Relaxed crystal structures

Cu2MgPtO4 (P2/m), relaxed in r2SCAN+U:
{"group": "P2/m", "cell": {"a": 5.301, "b": 3.092, "c": 5.981, "beta": 106.84}, "sites": [["Mg", "1a", 0, 0, 0], ["Pt", "1e", 0.5, 0.5, 0], ["Cu", "1g", 0.5, 0, 0.5], ["Cu", "1f", 0, 0.5, 0.5], ["O", "2m", 0.4005, 0, 0.1764], ["O", "2n", 0.8892, 0.5, 0.1789]]}

CuRhO2 (P3m1), relaxed in r2SCAN+U:
{"group": "P3m1", "cell": {"a": 3.041, "c": 5.51}, "sites": [["Rh", "1a", 0, 0, 0], ["O", "1b", "1/3", "2/3", 0.2051], ["O", "1c", "2/3", "1/3", 0.8153], ["Cu", "1c", "2/3", "1/3", 0.4683]]}
